Relaxed structures from a DFT study of F on O's site in amorphous In-Ga-Zn oxide (In:Ga:Zn = 3:1:2)

They can include metastable forms and reference structures, such as a clean host or a free molecule. Learned potentials proposed many of the starting structures, and made any amorphous part.

A periodic cell (FGa12In36O95Zn24, charge +1), relaxed in r2SCAN:
168
Lattice="12.8724 0 0 0 12.8724 0 0 0 12.8724" pbc="T T T"
O 0.678 3.022 0.138
O 8.316 9.348 0.068
O 4.614 2.228 0.241
O 8.89 5.096 0.233
Zn 8.029 11.291 0.422
In 1.705 7.579 0.454
O 3.838 10.63 0.48
In 11.471 11.88 0.49
In 2.284 11.902 0.623
Zn 2.343 2.066 0.66
Ga 11.851 2.453 0.916
In 5.787 0.786 1.141
O 11.886 4.952 1.057
Ga 7.144 5.298 1.073
Zn 8.474 2.417 1.23
O 7.554 7.051 1.393
Ga 11.88 8.682 1.379
O 12.163 0.656 1.469
Ga 4.891 7.442 1.46
In 4.652 3.913 1.617
Ga 0.831 4.495 1.566
O 10.409 7.599 1.586
Zn 10.133 4.893 1.763
O 3.124 7.293 1.84
O 2.6 3.688 1.912
O 7.097 3.701 1.932
O 10.203 2.818 1.986
O 2.262 0.564 2.067
In 7.552 9.003 2.07
O 11.442 10.359 2.063
O 7.2 11.017 2.082
O 5.43 5.789 2.211
O 0.68 8.589 2.195
Zn 4.65 10.562 2.213
O 7.522 1.09 2.292
O 5.526 8.79 2.562
O 12.715 2.926 2.687
O 5.027 12.448 2.699
O 4.994 2.374 3.054
O 1.097 5.546 3.171
In 0.479 0.881 3.319
O 9.382 5.377 3.418
In 2.156 8.042 3.548
In 3.676 0.892 3.627
O 3.352 9.952 3.625
In 7.104 12.386 3.631
Ga 11.013 2.821 3.676
In 9.875 7.344 3.676
In 6.954 2.725 3.765
O 8.676 9 3.818
Zn 2.396 4.056 4.015
In 12.376 10 4.064
O 0.79 11.775 4.064
Zn 5.66 5.852 4.191
O 11.736 7.751 4.419
O 11.612 1.28 4.598
O 2.143 2.05 4.588
O 9.024 2.632 4.634
O 8.895 11.856 4.638
In 5.012 8.98 4.696
O 4.14 4.694 4.766
In 12.747 5.802 4.839
O 3.626 7.358 4.83
O 6.388 10.701 4.904
O 11.378 4.049 5.09
O 6.906 4.384 5.139
O 6.376 7.425 5.055
Ga 8.2 10.226 5.074
Zn 10.59 12.577 5.12
O 6.794 1.013 5.161
O 1.104 9.053 5.154
In 2.343 10.896 5.252
In 9.095 4.676 5.382
O 3.635 12.712 5.516
O 1.706 5.06 5.786
O 9.322 6.774 5.802
O 11.485 11.002 5.802
Ga 8.303 1.585 6.041
Ga 3.281 6.027 6.046
Zn 5.304 3.902 6.157
Zn 5.24 11.726 6.213
O 4.102 10.091 6.346
In 2.91 1.608 6.536
In 11.355 2.372 6.617
O 9.865 0.86 6.669
In 7.59 7.481 6.694
O 8.391 9.614 6.813
O 12.678 6.501 6.866
Zn 10.855 7.154 6.882
O 4.746 2.35 7.133
In 0.71 8.465 7.218
Zn 10.2 10.277 7.2
O 1.45 10.708 7.247
O 9.541 3.955 7.319
O 4.497 5.337 7.349
O 0.022 1 7.36
O 2.618 7.4 7.473
Zn 4.144 8.7 7.65
O 7.683 2.17 7.729
Zn 1.095 5.085 7.66
O 11.454 8.894 7.67
In 12.597 11.785 7.737
O 2.116 3.102 7.846
F 12.395 3.822 7.771
O 6.107 12.039 7.9
O 6.103 8.373 7.965
O 7.405 5.815 8.099
In 5.962 1.244 8.399
O 10.663 11.745 8.442
Ga 7.787 3.941 8.478
O 2.64 0.544 8.569
Zn 9.564 0.725 8.598
Ga 1.135 1.752 8.637
Zn 5.644 6.471 8.598
In 7.055 10.269 8.582
O 10.222 6.546 8.674
In 2.714 11.245 8.926
In 3.8 4.179 8.995
In 10.768 4.481 9.063
O 10.713 2.225 9.153
O 6.039 3.642 9.395
O 1.896 5.272 9.444
O 3.455 9.278 9.369
O 0.475 8.187 9.475
In 2.467 7.31 9.727
In 11.065 8.213 9.683
O 8.766 9.691 9.684
O 0.769 11.396 9.748
Zn 8.596 6.367 9.79
O 8.467 12.766 9.908
O 8.836 4.354 10.004
O 4.396 6.28 10.024
O 0.509 2.022 10.313
O 5.387 1.095 10.366
O 6.083 10.213 10.541
In 10.016 11.358 10.457
Zn 3.392 1.012 10.618
O 12.187 4.656 10.587
Ga 11.528 1.799 10.733
O 3.325 3.1 10.728
O 3.716 11.699 10.699
Zn 5.641 12.091 10.937
O 11.291 9.826 10.968
In 1.304 3.96 11.125
O 7.488 7.146 11.106
In 0.489 9.671 11.096
O 11.626 0.011 11.192
Zn 7.532 9.111 11.178
Zn 0.689 12.763 11.157
O 10.377 6.931 11.274
In 5.725 3.015 11.415
Zn 5.65 6.484 11.502
In 4.18 9.632 11.47
Zn 8.219 0.635 11.633
O 2.299 8.563 11.594
Zn 9.175 3.692 11.78
O 2.209 0.635 12.134
O 7.732 2.377 12.235
O 10.761 2.574 12.208
In 12.028 6.01 12.162
O 9.552 12.079 12.514
O 6.667 12.529 12.511
O 5.816 4.832 12.596
O 5.05 7.981 12.582
O 12.619 8.073 12.624
O 1.3 5.599 12.687
O 0.528 11.146 12.683
In 9.045 7.312 12.79

A periodic cell (FGa12In36O95Zn24, charge +1), relaxed in HSE06:
168
Lattice="12.8724 0 0 0 12.8724 0 0 0 12.8724" pbc="T T T"
O 0.645 3.019 0.135
O 8.288 9.326 0.075
O 4.687 2.22 0.225
O 8.889 5.095 0.237
In 1.7 7.552 0.447
Zn 8.03 11.266 0.423
O 3.837 10.64 0.482
In 11.48 11.858 0.509
In 2.29 11.905 0.61
Zn 2.3 2.057 0.669
Ga 11.838 2.423 0.923
In 5.813 0.765 1.124
O 11.888 4.978 1.068
Ga 7.138 5.292 1.061
Zn 8.468 2.429 1.244
O 7.553 7.038 1.397
Ga 11.892 8.656 1.399
O 12.152 0.632 1.477
Ga 4.875 7.433 1.459
In 4.66 3.889 1.599
Ga 0.818 4.47 1.558
O 10.395 7.616 1.592
Zn 10.131 4.892 1.763
O 3.113 7.308 1.843
O 2.612 3.671 1.863
O 10.206 2.82 1.991
O 7.106 3.712 1.951
O 2.256 0.543 2.072
In 7.534 8.987 2.069
O 11.485 10.341 2.087
O 7.184 11.003 2.084
O 5.414 5.773 2.19
O 0.696 8.529 2.176
Zn 4.679 10.577 2.206
O 7.517 1.089 2.288
O 5.516 8.778 2.562
O 12.708 2.889 2.677
O 5.039 12.475 2.689
O 4.984 2.399 3.077
O 1.079 5.452 3.179
In 0.474 0.866 3.317
O 9.443 5.386 3.446
In 2.187 8.134 3.532
In 3.679 0.901 3.614
O 3.365 9.991 3.629
In 7.125 12.385 3.625
Ga 11.015 2.817 3.677
In 9.887 7.353 3.682
In 6.947 2.717 3.768
O 8.641 8.966 3.816
Zn 2.393 4.057 4.012
In 12.365 10.025 4.093
O 0.785 11.784 4.087
Zn 5.674 5.837 4.173
O 11.749 7.747 4.398
O 11.61 1.268 4.59
O 2.155 2.047 4.587
O 9.026 2.656 4.632
O 8.907 11.819 4.6
In 5.011 8.985 4.696
O 4.129 4.731 4.77
In 12.757 5.803 4.83
O 3.588 7.404 4.847
O 6.389 10.703 4.892
O 6.845 1.011 5.146
O 11.399 4.024 5.099
O 6.901 4.374 5.133
O 6.341 7.419 5.073
O 1.098 9.089 5.146
Ga 8.194 10.212 5.064
Zn 10.568 12.574 5.136
In 2.344 10.917 5.263
In 9.091 4.683 5.383
O 3.63 12.721 5.498
O 1.704 5.079 5.796
O 9.31 6.778 5.812
O 11.478 11.003 5.816
Ga 3.275 6.042 6.034
Ga 8.312 1.64 6.057
Zn 5.279 3.916 6.158
Zn 5.24 11.731 6.199
O 4.101 10.102 6.328
In 2.919 1.611 6.529
In 11.41 2.353 6.573
O 9.874 0.899 6.667
In 7.577 7.489 6.686
O 12.678 6.514 6.842
O 8.387 9.609 6.801
Zn 10.846 7.137 6.898
O 4.772 2.306 7.069
In 0.706 8.465 7.201
Zn 10.199 10.257 7.228
O 9.498 3.98 7.322
O 1.45 10.716 7.258
O 0.029 0.996 7.369
O 4.467 5.336 7.36
O 2.602 7.421 7.482
O 7.657 2.192 7.731
Zn 1.089 5.095 7.66
Zn 4.119 8.732 7.651
O 11.462 8.876 7.678
In 12.604 11.784 7.738
O 2.136 3.093 7.847
F 12.383 3.822 7.757
O 6.088 8.388 7.948
O 6.105 12.04 7.896
O 7.4 5.843 8.107
In 5.952 1.244 8.379
O 10.682 11.744 8.44
Ga 7.779 3.963 8.475
O 2.638 0.537 8.561
Zn 9.607 0.726 8.598
Ga 1.152 1.753 8.638
Zn 5.629 6.482 8.58
In 7.024 10.267 8.581
O 10.254 6.524 8.699
In 3.783 4.225 9.039
In 2.696 11.255 8.953
In 10.756 4.451 9.06
O 10.721 2.237 9.172
O 6.019 3.668 9.404
O 1.883 5.29 9.45
O 3.438 9.296 9.379
O 0.486 8.191 9.479
In 2.464 7.326 9.723
In 11.14 8.159 9.688
O 8.72 9.744 9.678
Zn 8.609 6.364 9.798
O 0.765 11.39 9.761
O 8.524 12.785 9.924
O 8.83 4.353 10.003
O 4.388 6.299 10.019
O 5.394 1.106 10.345
O 0.508 2.019 10.306
O 6.054 10.204 10.543
In 10.026 11.345 10.45
Zn 3.398 1.04 10.629
O 12.174 4.661 10.588
Ga 11.535 1.795 10.743
O 3.281 3.111 10.726
O 3.711 11.706 10.71
O 11.298 9.808 10.917
Zn 5.637 12.095 10.931
In 1.28 3.962 11.121
O 7.495 7.148 11.109
In 0.486 9.67 11.111
O 11.623 0.011 11.201
Zn 7.523 9.111 11.167
Zn 0.681 12.762 11.165
O 10.382 6.938 11.294
In 5.783 3.006 11.41
Zn 5.65 6.486 11.503
In 4.167 9.634 11.478
O 2.29 8.562 11.601
Zn 8.258 0.618 11.653
Zn 9.187 3.695 11.779
O 2.208 0.637 12.142
O 7.757 2.369 12.235
O 10.763 2.564 12.214
In 12.021 6.001 12.171
O 9.579 12.027 12.53
O 6.687 12.519 12.499
O 5.832 4.821 12.582
O 5.027 7.972 12.584
O 12.615 8.067 12.627
O 1.287 5.588 12.678
O 0.531 11.146 12.69
In 9.04 7.312 12.796
